Relaxed crystal structures

Mg4Se3S (Pmm2), relaxed in r2SCAN+rVV10:
{"group": "Pmm2", "cell": {"a": 4.142, "b": 8.292, "c": 5.848}, "sites": [["Mg", "1a", 0, 0, 0], ["Mg", "1b", 0, 0.5, 0.0241], ["Mg", "2h", 0.5, 0.2587, 0.4995], ["Se", "1c", 0.5, 0, 0.257], ["Se", "2g", 0, 0.2557, 0.7561], ["S", "1d", 0.5, 0.5, 0.2553]]}

Ca4Te3S (P4/mmm), relaxed in r2SCAN+rVV10:
{"group": "P4/mmm", "cell": {"a": 4.394, "c": 12.361}, "sites": [["Ca", "1a", 0, 0, 0], ["Ca", "1b", 0, 0, 0.5], ["Ca", "2h", 0.5, 0.5, 0.268], ["Te", "1c", 0.5, 0.5, 0], ["Te", "2g", 0, 0, 0.2539], ["S", "1d", 0.5, 0.5, 0.5]]}
